Relaxed point defects in SiGeZn2Ag2Li2O8 (P1)

Each is one defect in a periodic cell, named by the atoms that it adds and removes. Nearby atoms may have rearranged, and its site needn't be the most stable one. Unless it was free, the lattice is the bulk crystal's, which may come from another functional.

One O vacancy (Ag8Ge4Li8O31Si4Zn8, charge +2), loosely relaxed in r2SCAN:
63
Lattice="6.7942 5.3114 5.2354 -6.8047 5.3234 -5.2341 -6.8178 -5.31 5.2409" pbc="T T T"
O -5.987 4.062 -3.621
Zn -7.627 3.652 -2.627
Li -4.396 3.712 -2.645
O -2.555 6.602 -0.855
O -9.393 1.304 -0.848
O -2.591 1.276 -0.844
O -4.677 3.568 -0.724
O -7.295 3.648 -0.646
O -12.762 0.642 -0.26
O -5.918 0.625 -0.274
O -5.914 5.954 -0.294
Zn -11.117 1.727 -0.021
Li -7.648 1.741 -0.042
Zn -4.353 1.773 0.033
Li -0.776 1.769 0.023
Si -5.944 4.339 -0.019
Ag -2.568 4.276 0.011
Zn -4.282 7.041 -0.018
Li -0.842 7.037 0.031
O -5.904 -1.263 1.596
O -5.883 4.099 1.603
O 0.783 4.068 1.619
O -10.821 1.74 1.93
O -7.985 1.772 1.878
O -4.011 1.807 1.946
O -1.181 1.845 1.9
O -4.004 7.13 1.913
O -1.179 7.163 1.909
O -2.531 -0.724 2.267
O -2.546 4.61 2.319
O -9.326 -0.783 2.358
Li -4.264 -1.723 2.589
Zn -7.507 -1.57 2.595
Ge -9.39 0.987 2.643
Ge -2.568 1.017 2.615
Li 2.177 3.368 2.64
Li -4.221 3.636 2.606
Zn -0.856 3.651 2.619
Ge -2.582 6.36 2.627
Ag -5.939 0.851 2.664
Ag 0.744 0.92 2.661
Zn -7.16 3.269 2.704
Ag 0.717 6.235 2.695
O -2.587 1.258 4.383
O -7.266 -1.716 4.527
O -4.704 3.59 4.542
O 2.142 3.568 4.523
O -4.643 -1.712 4.622
O -7.303 3.629 4.557
O -0.474 3.616 4.557
O -5.961 0.628 4.95
Ag -2.567 -1.109 5.115
Zn -4.329 1.738 5.116
Ag 4.22 4.193 5.087
Si -5.981 -0.993 5.248
Li -0.823 1.754 5.156
Ag -2.591 4.303 5.22
Si 0.852 4.312 5.214
Si -5.978 4.338 5.251
O -4.088 1.762 7.109
O -1.123 1.841 7.116
Ag 0.863 0.948 7.936
Ge -2.602 1.527 7.926

One Zn vacancy (Ag8Ge4Li8O32Si4Zn7, charge -2), loosely relaxed in r2SCAN:
63
Lattice="6.7942 5.3114 5.2354 -6.8047 5.3234 -5.2341 -6.8178 -5.31 5.2409" pbc="T T T"
O -5.948 4.111 -3.635
Zn -7.576 3.619 -2.671
Li -4.31 3.634 -2.624
O -2.369 6.636 -0.873
O -9.366 1.205 -0.82
O -2.588 1.31 -0.823
O -7.325 3.421 -0.722
O -4.728 3.57 -0.691
O -12.745 0.647 -0.353
O -6.019 0.683 -0.185
Zn -11.114 1.719 -0.09
Li -7.688 1.697 -0.005
Zn -4.32 1.727 -0.03
Li -0.83 1.763 -0.019
Si -6.081 4.239 -0.022
Ag -2.733 4.545 0.007
Li -0.723 7.024 0.002
O -5.966 -1.258 1.598
O -6.008 3.966 1.601
O 0.84 4.088 1.596
O -10.777 1.819 1.869
O -3.959 1.776 1.914
O -1.081 1.789 1.926
O -7.977 1.855 1.865
O -1.089 7.072 1.93
O -3.919 7.173 1.994
O -9.354 -0.7 2.338
O -2.491 -0.742 2.341
O -2.514 4.559 2.342
Li -4.292 -1.723 2.569
Zn -7.611 -1.636 2.619
Ag -6.015 0.976 2.624
Ge -2.514 1.011 2.604
Zn -7.631 3.64 2.646
Li -4.31 3.591 2.576
Zn -0.778 3.611 2.603
Li 2.522 3.621 2.577
Ge -2.549 6.327 2.635
Ge -9.36 1.067 2.652
Ag 0.878 6.245 2.753
Ag 1.067 1.091 2.97
O -2.589 1.304 4.364
O 2.09 3.81 4.383
O -4.703 3.583 4.54
O -7.306 -1.661 4.561
O -4.673 -1.74 4.55
O -7.308 3.637 4.581
O -0.511 3.641 4.56
O -5.891 0.626 4.926
O 0.502 0.487 4.961
Si -5.968 -0.994 5.219
Ag -2.547 -1.042 5.208
Zn -4.287 1.76 5.211
Li -0.871 1.773 5.241
Si 0.834 4.341 5.209
Si -5.987 4.358 5.222
Ag 4.059 3.606 5.306
Ag -2.606 4.252 5.267
O -4 1.805 7.161
O -1.192 1.858 7.186
O -2.521 -0.702 7.532
Ag 0.898 1.028 7.571
Ge -2.579 1.032 7.911

One Zn vacancy (Ag8Ge4Li8O32Si4Zn7, charge -1, atomic moments summing to 1 μB), loosely relaxed in r2SCAN:
63
Lattice="6.7942 5.3114 5.2354 -6.8047 5.3234 -5.2341 -6.8178 -5.31 5.2409" pbc="T T T"
O -5.961 4.157 -3.622
Zn -7.583 3.634 -2.661
Li -4.321 3.639 -2.627
O -2.428 6.683 -0.864
O -9.365 1.191 -0.806
O -2.597 1.283 -0.812
O -7.315 3.448 -0.715
O -4.711 3.614 -0.674
O -12.757 0.638 -0.407
O -5.991 0.672 -0.2
Zn -11.128 1.706 -0.092
Li -7.67 1.7 0
Zn -4.322 1.759 -0.03
Li -0.831 1.752 -0.02
Si -6.072 4.259 0
Ag -2.664 4.516 -0.035
Li -0.705 6.996 0.009
O -5.965 -1.252 1.621
O -6.006 3.982 1.62
O 0.841 4.09 1.606
O -10.801 1.821 1.871
O -3.958 1.795 1.907
O -1.069 1.782 1.932
O -7.978 1.863 1.881
O -1.101 7.091 1.929
O -3.908 7.174 1.994
O -2.5 -0.744 2.212
O -2.511 4.563 2.323
O -9.353 -0.683 2.359
Li -4.283 -1.716 2.58
Zn -7.615 -1.635 2.622
Ag -6.001 0.989 2.628
Ge -2.52 1.002 2.573
Ge -9.376 1.083 2.635
Li -4.31 3.597 2.588
Zn -0.784 3.608 2.6
Li 2.507 3.626 2.589
Zn -7.623 3.652 2.645
Ge -2.541 6.322 2.649
Ag 0.871 6.252 2.741
Ag 1.059 1.092 3.003
O -2.596 1.249 4.343
O -4.685 -1.753 4.55
O 2.123 3.754 4.454
O -7.321 -1.645 4.573
O -7.33 3.614 4.611
O -4.713 3.576 4.562
O -0.489 3.64 4.562
O -5.891 0.621 4.928
O 0.516 0.518 5.004
Ag -2.561 -1.072 5.203
Si -5.967 -0.995 5.228
Zn -4.28 1.743 5.206
Li -0.898 1.765 5.235
Ag 4.089 3.52 5.217
Ag -2.601 4.223 5.243
Si 0.843 4.338 5.237
Si -5.996 4.363 5.232
O -3.997 1.81 7.16
O -1.194 1.852 7.196
Ag 0.904 1.098 7.493
O -2.527 -0.712 7.551
Ge -2.588 1.026 7.918

One Si vacancy (Ag8Ge4Li8O32Si3Zn8, charge -4), loosely relaxed in r2SCAN:
63
Lattice="6.7942 5.3114 5.2354 -6.8047 5.3234 -5.2341 -6.8178 -5.31 5.2409" pbc="T T T"
O -5.953 4.086 -3.563
Li -4.277 3.614 -2.556
Zn -7.573 3.626 -2.53
O -2.675 1.155 -0.842
O -9.26 1.311 -0.781
O -2.508 6.632 -0.843
O -4.624 3.645 -0.596
O -7.257 3.687 -0.594
O -5.922 0.608 -0.352
O -5.91 5.986 -0.251
Li -0.977 1.682 0.041
Li -7.575 1.776 -0.018
Zn -4.358 1.761 -0.042
Zn -4.243 7.029 -0.041
Si -5.929 4.374 0.065
Ag -2.176 4.367 0.13
Li -0.877 7.283 0.059
O -5.966 -1.321 1.506
O -5.94 4.169 1.683
O -7.879 1.835 1.931
O -4.083 1.794 1.929
O -1.278 1.779 1.935
O 0.972 3.405 1.861
O -3.981 7.021 1.888
O -1.19 7.215 1.939
O -10.746 1.714 2.019
O -9.296 -0.743 2.34
O -2.513 -0.721 2.363
O -2.546 4.614 2.401
Li -4.241 -1.786 2.478
Zn -0.795 3.643 2.493
Zn -7.564 -1.764 2.614
Ge -9.276 1.006 2.634
Ge -2.674 1.026 2.681
Ag 0.746 1.022 2.719
Li 2.614 3.529 2.694
Zn -7.541 3.624 2.654
Li -4.318 3.637 2.657
Ge -2.536 6.387 2.727
Ag -5.957 0.465 2.824
O -4.525 -1.789 4.232
O -7.464 -2.079 4.427
O -2.629 1.372 4.418
O -0.483 3.596 4.495
O 2.171 3.551 4.562
O -7.33 3.839 4.588
O -4.654 3.838 4.587
O -6.049 1.463 4.702
O -6.049 -4.582 5.143
Si 0.835 4.315 5.132
Li -0.864 1.773 5.194
Ag -2.837 -1.091 5.329
Zn -4.318 1.921 5.307
Ag 4.193 4.287 5.324
Si -5.983 4.438 5.31
Ag -2.527 4.431 5.259
Zn -4.893 -3.028 5.576
Ag -6.056 -0.362 5.747
O -1.168 1.71 7.077
O -3.991 1.855 7.224
O -2.484 -0.756 7.574
Ge -2.593 1.009 7.866
Ag 0.848 1.185 8.132

One Si vacancy (Ag8Ge4Li8O32Si3Zn8, charge -3, atomic moments summing to 0.9 μB), loosely relaxed in r2SCAN:
63
Lattice="6.7942 5.3114 5.2354 -6.8047 5.3234 -5.2341 -6.8178 -5.31 5.2409" pbc="T T T"
O -5.947 4.134 -3.59
Zn -7.555 3.593 -2.606
Li -4.285 3.593 -2.578
O -2.658 1.214 -0.863
O -9.311 1.382 -0.786
O -2.524 6.634 -0.837
O -7.181 3.639 -0.662
O -4.569 3.643 -0.586
O -5.926 0.593 -0.294
O -5.891 5.972 -0.225
Li -7.566 1.741 -0.016
Zn -4.352 1.743 -0.038
Li -0.95 1.739 0.017
Zn -4.235 7.053 0.01
Li -0.879 7.29 0.02
Si -5.893 4.354 0.052
Ag -2.246 4.35 0.132
O -5.972 -1.359 1.549
O -5.956 4.119 1.668
O 0.922 3.451 1.843
O -1.262 1.741 1.928
O -7.927 1.845 1.922
O -4.059 1.778 1.93
O -3.981 7.075 1.95
O -1.145 7.14 1.925
O -10.777 1.726 2.014
O -9.32 -0.741 2.339
O -2.523 -0.766 2.376
O -2.555 4.609 2.423
Zn -0.838 3.592 2.549
Zn -7.597 -1.764 2.636
Li -4.297 -1.754 2.644
Ge -9.313 1.008 2.644
Zn -7.591 3.641 2.642
Li -4.319 3.613 2.646
Ag -6.004 0.575 2.699
Ge -2.661 0.988 2.68
Ag 0.754 1.028 2.741
Li 2.587 3.533 2.703
Ge -2.529 6.384 2.726
O -2.621 1.346 4.414
O -7.403 -1.959 4.469
O -4.508 -1.541 4.484
O -0.497 3.595 4.529
O 2.158 3.545 4.574
O -7.321 3.83 4.58
O -4.655 3.826 4.57
O -6.033 1.38 4.69
O -6.024 -4.556 5.063
Ag -2.504 -1.206 5.228
Li -0.871 1.77 5.216
Si 0.83 4.294 5.176
Zn -4.297 1.941 5.258
Ag 4.186 4.338 5.308
Si -5.977 4.461 5.279
Ag -2.539 4.472 5.258
Zn -4.862 -3.05 5.557
Ag -6.038 -0.386 5.729
O -1.204 1.725 7.097
O -4.05 1.811 7.188
O -2.543 -0.766 7.598
Ge -2.638 0.997 7.847
Ag 0.806 1.07 8.017

One Ge vacancy (Ag8Ge3Li8O32Si4Zn8, charge -4), loosely relaxed in r2SCAN:
63
Lattice="6.7942 5.3114 5.2354 -6.8047 5.3234 -5.2341 -6.8178 -5.31 5.2409" pbc="T T T"
O -5.986 4.079 -3.632
Li -4.48 3.344 -2.675
Zn -7.637 3.721 -2.641
Ag -5.24 6.237 -2.422
O -9.359 1.262 -1.176
O -2.579 1.362 -0.843
Ag -2.692 4.714 -0.774
O -4.846 3.458 -0.711
O -7.404 3.747 -0.707
O -5.982 5.928 -0.371
O -12.759 0.605 -0.278
O -5.879 0.575 -0.302
Li -7.705 1.751 -0.312
Zn -10.969 1.654 -0.232
Zn -4.304 1.747 0.044
Li -0.809 1.779 0.043
Si -6.043 4.316 -0.016
Zn -4.361 7.071 0.039
Li -0.742 7.092 0.106
O -2.519 6.551 0.228
O -7.8 2.062 1.507
O 0.796 4.019 1.537
O -5.936 -1.305 1.555
O -10.752 1.992 1.617
O -5.958 4.163 1.604
Ag -9.058 0.385 1.901
O -4.054 1.755 1.98
O -1.135 1.761 1.955
O -4.17 7.177 2.014
O -0.971 7.203 2.034
O -2.55 4.552 2.129
Ge -2.566 6.351 2.233
O -2.571 -0.732 2.254
Zn -7.569 -1.783 2.501
O -9.492 -1.636 2.509
Li 2.542 3.553 2.53
Li -4.304 -1.691 2.592
Ge -2.577 1.01 2.626
Zn -7.655 3.609 2.578
Zn -0.897 3.636 2.568
Li -4.254 3.65 2.594
Ag -6.367 0.985 2.72
Ag 0.774 6.034 2.684
O -2.599 1.204 4.383
O -7.211 -1.811 4.469
O -4.623 -1.695 4.472
O 2.145 3.546 4.506
O -4.69 3.561 4.547
O -0.47 3.58 4.494
O -7.295 3.594 4.553
O -5.929 0.579 4.885
Zn -4.295 1.758 5.149
Li -0.888 1.77 5.114
Si -5.95 -1.058 5.161
Si -5.966 4.303 5.224
Si 0.827 4.268 5.177
Ag 4.221 4.313 5.168
Ag -2.641 -1.209 5.472
O -1.13 1.641 7.008
O -4.124 1.555 7.081
O -2.545 -0.67 7.745
Ge -2.592 1.13 7.859
Ag 0.758 0.935 7.983

One Ge vacancy (Ag8Ge3Li8O32Si4Zn8, charge -3, atomic moments summing to 0.9 μB), loosely relaxed in r2SCAN:
63
Lattice="6.7942 5.3114 5.2354 -6.8047 5.3234 -5.2341 -6.8178 -5.31 5.2409" pbc="T T T"
O -5.96 4.062 -3.656
Li -4.418 3.452 -2.662
Zn -7.609 3.698 -2.663
O -9.334 1.258 -1.195
O -2.586 1.287 -0.845
O -4.804 3.478 -0.725
O -7.361 3.731 -0.729
Ag -2.58 4.445 -0.358
O -5.978 5.945 -0.381
O -12.713 0.604 -0.287
O -5.897 0.577 -0.295
Li -7.692 1.756 -0.313
Zn -10.906 1.619 -0.189
Zn -4.307 1.743 0.005
Li -0.818 1.742 -0.001
Si -6.008 4.334 -0.045
Zn -4.396 7.028 0.015
O -2.541 6.622 0.146
Li -0.729 7.065 0.067
O -7.828 2.128 1.54
O 0.829 3.975 1.546
O -5.988 -1.297 1.565
O -5.928 4.164 1.579
O -10.772 1.783 1.73
O -1.174 1.798 1.929
O -4.06 1.751 1.959
O -4.193 7.162 2.008
O -0.946 7.182 2.001
O -2.536 4.589 2.069
Ag -9.006 0.621 2.184
Ge -2.567 6.398 2.205
O -2.556 -0.74 2.26
Zn -7.626 -1.778 2.514
Ag 0.969 1.055 2.543
Li 2.566 3.449 2.547
Li -4.325 -1.716 2.601
O -9.481 -1.31 2.619
Ag -6.24 1.004 2.616
Ge -2.594 0.999 2.621
Zn -7.594 3.694 2.583
Li -4.243 3.668 2.581
Zn -0.893 3.685 2.582
Ag 0.819 6.037 2.665
O -2.6 1.199 4.376
O -7.181 -1.845 4.466
O -4.593 -1.763 4.513
O -4.662 3.549 4.52
O 2.103 3.525 4.499
O -7.265 3.604 4.526
O -0.508 3.591 4.498
O -5.902 0.542 4.864
Li -0.906 1.781 5.143
Si -5.923 -1.089 5.165
Zn -4.295 1.756 5.166
Ag 4.216 4.15 5.185
Si -5.931 4.296 5.204
Si 0.802 4.265 5.177
Ag -2.598 -1.161 5.368
O -1.203 1.685 7.047
O -4.085 1.652 7.111
O -2.572 -0.742 7.677
Ge -2.622 1.025 7.87
Ag 0.713 0.945 7.963

One interstitial O atom (Ag8Ge4Li8O33Si4Zn8, charge -2), loosely relaxed in r2SCAN:
65
Lattice="6.7942 5.3114 5.2354 -6.8047 5.3234 -5.2341 -6.8178 -5.31 5.2409" pbc="T T T"
O -5.95 3.957 -3.677
Zn -7.528 3.606 -2.605
Li -4.3 3.876 -2.503
O -4.367 5.74 -1.933
O -9.406 1.279 -0.97
O -2.336 6.805 -0.888
O -2.58 1.297 -0.749
O -7.295 3.513 -0.658
O -4.704 3.493 -0.496
O -5.909 0.545 -0.3
O -12.742 0.612 -0.297
Zn -4.348 6.832 -0.246
Zn -11.134 1.732 -0.108
Ag -2.64 4.498 -0.131
Li -7.701 1.681 0.01
Li -0.858 1.799 -0.027
Li -0.718 7.11 -0.026
Zn -4.317 1.675 0.074
Si -6.035 4.226 0.132
O -6.138 5.846 0.057
O -5.897 -1.323 1.582
O -10.497 2.216 1.607
O 0.833 4.093 1.601
O -6.043 3.861 1.732
O -3.964 7.076 1.754
O -7.985 1.717 1.893
O -1.233 1.839 1.901
O -1.109 7.106 1.881
O -4.021 1.676 2.022
O -9.192 -0.706 2.22
O -2.533 4.552 2.272
O -2.468 -0.781 2.363
Li -4.278 -1.782 2.544
Ag 0.652 1.114 2.535
Ge -2.563 6.321 2.515
Zn -7.54 -1.595 2.61
Ge -9.561 1.045 2.632
Zn -7.757 3.501 2.632
Li -4.333 3.518 2.594
Zn -0.799 3.661 2.599
Li 2.513 3.662 2.576
Ag -6.11 0.941 2.679
Ge -2.563 0.958 2.702
Ag 0.871 6.318 2.684
O -4.725 -1.732 4.462
O -2.553 1.23 4.454
O 2.107 3.479 4.49
O -4.672 3.566 4.516
O -0.502 3.579 4.546
O -7.299 3.65 4.54
O -7.315 -1.636 4.585
O -5.856 0.65 4.98
Si -5.958 -0.973 5.219
Ag 4.176 4.116 5.249
Si 0.852 4.232 5.206
Si -5.971 4.295 5.211
Ag -2.614 4.346 5.238
Li -0.845 1.717 5.329
Zn -4.248 1.783 5.293
Ag -2.594 -1.189 5.352
O -3.968 1.891 7.232
O -1.132 1.866 7.27
O -2.552 -0.644 7.649
Ag 0.88 0.855 7.837
Ge -2.558 1.099 7.962

One interstitial O atom (Ag8Ge4Li8O33Si4Zn8, charge -1, atomic moments summing to 0.9 μB), loosely relaxed in r2SCAN:
65
Lattice="6.7942 5.3114 5.2354 -6.8047 5.3234 -5.2341 -6.8178 -5.31 5.2409" pbc="T T T"
O -5.987 4.095 -3.629
Zn -7.569 3.59 -2.605
Li -4.279 3.771 -2.527
O -4.243 5.602 -1.799
O -9.398 1.261 -0.964
O -2.309 6.817 -0.884
O -2.58 1.292 -0.769
O -7.341 3.512 -0.657
O -4.754 3.447 -0.508
O -5.916 0.529 -0.293
O -12.74 0.661 -0.291
Ag -2.716 4.496 -0.16
Zn -4.307 6.87 -0.181
Zn -11.099 1.757 -0.138
Li -7.691 1.676 -0.022
Li -0.847 1.797 -0.002
Li -0.694 7.125 -0.021
Zn -4.316 1.646 0.073
Si -6.067 4.232 0.094
O -5.895 -1.326 1.588
O 0.835 4.099 1.6
O -10.721 2.024 1.731
O -6.057 3.964 1.714
O -8.05 1.818 1.849
O -3.962 7.065 1.78
O -1.104 7.102 1.879
O -3.983 1.716 2.01
O -1.11 1.772 1.972
O -9.128 -0.698 2.198
O -2.524 4.545 2.232
O -2.486 -0.77 2.357
Li -4.267 -1.764 2.549
Ge -2.547 6.305 2.52
Zn -7.515 -1.65 2.632
Ge -9.496 1.023 2.645
Ag -6.127 0.975 2.618
Ag 0.842 1.054 2.624
Li -4.336 3.549 2.6
Zn -0.801 3.647 2.587
Li 2.506 3.66 2.574
Ge -2.537 0.971 2.698
Zn -7.738 3.562 2.656
Ag 0.871 6.299 2.694
O -2.568 1.246 4.45
O -4.72 -1.722 4.478
O 2.11 3.457 4.494
O -0.492 3.554 4.536
O -7.331 -1.636 4.599
O -4.688 3.593 4.559
O -7.298 3.677 4.563
O -5.878 0.654 4.94
O 0.642 0.533 5.125
Si -5.971 -0.964 5.218
Si 0.85 4.216 5.208
Ag 4.174 4.15 5.242
Ag -2.597 4.304 5.217
Si -5.981 4.353 5.232
Ag -2.617 -1.117 5.318
Li -0.875 1.727 5.315
Zn -4.274 1.779 5.266
O -1.147 1.837 7.243
O -3.983 1.89 7.214
O -2.584 -0.663 7.615
Ag 0.864 0.902 7.84
Ge -2.578 1.082 7.943

One interstitial Li atom (Ag8Ge4Li9O32Si4Zn8, charge +1), loosely relaxed in r2SCAN:
65
Lattice="6.7942 5.3114 5.2354 -6.8047 5.3234 -5.2341 -6.8178 -5.31 5.2409" pbc="T T T"
O -6.002 3.995 -3.676
Li -4.301 3.545 -2.685
Zn -7.583 3.575 -2.596
O -2.588 6.725 -0.976
O -9.393 1.251 -0.881
O -2.546 1.331 -0.881
O -7.271 3.574 -0.666
O -4.649 3.562 -0.741
O -12.792 0.606 -0.29
O -5.853 0.588 -0.315
O -5.941 5.912 -0.345
Zn -11.135 1.713 -0.098
Li -7.614 1.695 -0.067
Zn -4.282 1.755 -0.014
Li -0.787 1.862 -0.027
Si -5.937 4.296 -0.05
Ag -2.582 4.318 -0.048
Zn -4.34 6.99 -0.033
Li -0.811 7.028 -0.046
O 0.764 4.052 1.542
O -5.923 -1.311 1.561
O -5.891 4.07 1.571
O -10.817 1.778 1.848
O -7.97 1.805 1.83
O -3.999 1.762 1.943
O -1.188 1.784 1.929
O -4.007 7.083 1.886
O -1.192 7.123 1.857
O -9.345 -0.763 2.288
O -2.545 4.561 2.284
Li 2.331 3.556 2.441
Zn -7.593 -1.712 2.514
O -2.539 -0.746 2.536
Ge -9.381 0.988 2.524
Zn -7.5 3.607 2.486
Li -4.303 -1.749 2.594
Ag -6.018 0.894 2.604
Ag 0.814 0.892 2.59
Li -4.29 3.583 2.583
Zn -0.828 3.62 2.586
Ag 0.752 6.24 2.649
Ge -2.584 6.312 2.596
Ge -2.588 1.043 2.736
Li 4.082 3.305 3.972
O -4.694 -1.754 4.534
O -7.316 -1.663 4.465
O -2.587 1.344 4.473
O -7.383 3.627 4.493
O -4.732 3.555 4.505
O -0.392 3.58 4.5
O 2.263 3.556 4.523
O -5.954 0.627 4.905
Si -5.997 -0.994 5.17
Zn -4.354 1.745 5.229
Li -0.802 1.744 5.208
Ag -2.565 4.208 5.164
Si -6.023 4.288 5.187
Si 0.93 4.274 5.181
Ag -2.589 -1.075 5.264
Ag 4.613 4.861 5.624
O -1.176 1.757 7.112
O -4.027 1.708 7.164
O -2.525 -0.812 7.666
Ge -2.577 0.973 7.851
Ag 0.811 0.957 7.892

One interstitial Ag atom (Ag9Ge4Li8O32Si4Zn8, charge +1), loosely relaxed in r2SCAN:
65
Lattice="6.7942 5.3114 5.2354 -6.8047 5.3234 -5.2341 -6.8178 -5.31 5.2409" pbc="T T T"
O -5.841 4.018 -3.675
Zn -7.522 3.632 -2.688
Li -4.241 3.587 -2.636
O -9.239 1.241 -0.921
O -2.519 6.912 -0.933
O -2.664 1.438 -0.808
O -7.265 3.65 -0.729
O -4.651 3.573 -0.701
O -5.904 5.966 -0.374
O -5.998 0.623 -0.255
Ag -0.551 1.045 -0.272
Zn -10.906 1.783 -0.067
Li -7.592 1.791 -0.071
Si -5.949 4.351 -0.053
Ag -2.854 4.829 -0.132
Li -0.729 7.069 -0.059
Zn -4.445 1.732 0
Zn -4.336 7.134 -0.046
Li -1.992 2.758 0.555
O -5.907 4.116 1.569
O -5.971 -1.229 1.687
O 0.864 4.017 1.651
O -7.913 1.902 1.824
O -1.129 7.152 1.82
O -3.92 1.782 1.903
O -10.77 1.883 1.876
O -3.96 7.09 1.896
O -1.18 1.865 2.016
O -2.447 4.566 2.184
O -2.484 -0.775 2.286
O -9.323 -0.615 2.414
Ag 0.857 0.942 2.481
Li -4.289 -1.74 2.603
Ge -9.321 1.159 2.579
Li -4.237 3.578 2.592
Zn -7.521 3.689 2.576
Ge -2.508 6.321 2.56
Zn -7.616 -1.615 2.696
Ag -5.977 1.007 2.7
Ge -2.556 0.951 2.687
Li 2.523 3.632 2.655
Zn -0.73 3.677 2.726
Ag 0.766 6.235 2.677
O -2.518 1.098 4.447
O -4.765 -1.808 4.529
O -4.458 3.274 4.546
O -7.078 3.548 4.486
O -0.469 3.579 4.635
O 2.148 3.652 4.612
O -7.445 -1.63 4.678
O -5.378 5.662 4.743
O -5.938 0.559 4.967
Li -0.83 1.732 5.233
Si -5.701 4.109 5.173
Ag 4.377 4.152 5.216
Si -6.021 -1.054 5.273
Ag -2.584 -1.143 5.323
Zn -4.239 1.489 5.276
Ag -2.557 4.284 5.31
Si 0.827 4.323 5.303
O -4.044 1.741 7.206
O -1.222 1.902 7.17
O -2.477 -0.699 7.687
Ag 0.773 1.051 7.75
Ge -2.591 1.058 7.918

One interstitial Zn atom (Ag8Ge4Li8O32Si4Zn9, charge +2), loosely relaxed in r2SCAN:
65
Lattice="6.7942 5.3114 5.2354 -6.8047 5.3234 -5.2341 -6.8178 -5.31 5.2409" pbc="T T T"
O -5.965 4.057 -3.725
Zn -7.58 3.688 -2.684
Li -4.283 3.662 -2.728
O -9.38 1.343 -0.873
O -2.596 1.38 -0.925
O -2.585 6.633 -0.886
O -7.289 3.618 -0.754
O -4.697 3.562 -0.783
O -5.934 5.943 -0.36
O -6.001 0.626 -0.276
O -12.704 0.695 -0.334
Zn -0.89 7.28 -0.182
Zn -4.324 1.739 -0.052
Li -0.829 1.768 -0.095
Ag -2.647 4.163 -0.106
Si -5.967 4.323 -0.083
Zn -4.354 7.085 -0.059
Zn -11.099 1.814 -0.047
Li -7.65 1.789 -0.015
Li -0.731 5.371 1.346
O -5.953 4.07 1.535
O -5.958 -1.228 1.619
O 0.721 4.147 1.576
O -1.183 1.754 1.816
O -1.15 7.135 1.83
O -4.005 1.781 1.875
O -10.833 1.857 1.9
O -7.977 1.896 1.916
O -4.017 7.116 1.879
O -2.328 4.667 2.209
O -2.534 -0.776 2.261
O -9.348 -0.671 2.3
Zn -7.644 3.77 2.444
Zn -7.627 -1.647 2.548
Li -4.293 3.61 2.508
Li -4.311 -1.705 2.567
Ag 0.811 0.925 2.599
Ag -6.005 0.998 2.595
Ge -2.589 0.975 2.567
Ge -9.399 1.077 2.567
Li 2.466 3.656 2.573
Ge -2.611 6.386 2.626
Zn -0.751 3.393 2.72
Ag 1.035 6.476 2.835
O -2.601 1.276 4.315
O -4.691 3.614 4.442
O -7.301 3.749 4.443
O -7.3 -1.665 4.501
O -4.654 -1.651 4.536
O 2.091 3.588 4.515
O -0.516 3.584 4.603
O -6.073 0.68 4.985
Zn -4.315 1.781 5.098
Si -5.979 -0.991 5.178
Ag -2.529 -1.003 5.233
Li -0.858 1.72 5.199
Ag -2.619 4.293 5.205
Si 0.809 4.313 5.238
Si -5.941 4.393 5.153
Ag 4.121 4.443 5.179
O -3.995 1.863 7.025
O -1.174 1.852 7.087
O -2.597 -0.674 7.557
Ag 0.763 0.957 7.834
Ge -2.596 1.089 7.797

One interstitial Si atom (Ag8Ge4Li8O32Si5Zn8, charge +4), loosely relaxed in r2SCAN:
65
Lattice="6.7942 5.3114 5.2354 -6.8047 5.3234 -5.2341 -6.8178 -5.31 5.2409" pbc="T T T"
O -5.997 3.95 -3.697
Li -4.344 3.552 -2.636
Zn -7.659 3.722 -2.582
O -2.685 1.291 -0.95
O -9.493 1.417 -0.806
O -4.727 3.514 -0.757
O -2.459 6.657 -0.843
O -7.347 3.71 -0.629
O -12.889 0.575 -0.367
Li -7.586 1.797 -0.379
O -5.822 5.947 -0.364
O -6.014 0.58 -0.088
Li -0.933 1.723 -0.125
Si -5.943 4.341 -0.056
Zn -4.346 1.729 -0.013
Ag -2.726 4.159 0.131
Zn -4.322 7.12 0.06
Li 0.641 7.323 1.216
O 0.696 4.2 1.513
O -6.042 -1.425 1.626
O -5.966 4.092 1.576
O -10.801 1.846 1.826
O -1.094 1.837 1.782
O -3.907 1.898 1.902
O -3.909 7.167 1.924
Zn -7.736 3.859 2.11
O -2.534 -0.714 2.21
O -0.971 7.108 2.199
O -9.428 -0.767 2.31
O -2.547 4.633 2.387
Ag -5.598 0.657 2.515
Ge -2.483 1.038 2.516
O -7.834 1.762 2.545
Li 2.399 3.562 2.545
Zn -7.714 -1.825 2.552
Li -4.281 -1.712 2.573
Ge -9.523 0.946 2.557
Ag 0.77 0.908 2.614
Zn -0.865 3.614 2.588
Li -4.311 3.674 2.564
Ge -2.518 6.382 2.672
Ag 1.028 5.858 2.98
Si -7.681 1.807 4.236
O -2.389 1.184 4.284
O -7.509 -1.718 4.489
O -4.893 -1.538 4.466
O 2.055 3.543 4.515
O -4.701 3.604 4.478
O -0.556 3.585 4.537
O -7.295 3.352 4.574
O -6.576 0.763 4.846
Zn -4.496 -3.47 5.079
Ag -2.745 -1.055 5.128
Si -6.254 -0.945 5.149
Li -0.742 1.695 5.156
Zn -3.72 2.129 5.161
Si -5.98 4.302 5.191
Ag 4.088 4.407 5.188
Ag -2.522 4.509 5.182
Si 0.758 4.231 5.26
O -4.155 1.717 6.999
O -1.295 1.714 7.035
O -2.667 -0.799 7.575
Ge -2.712 0.979 7.791
Ag 0.822 1.054 7.803
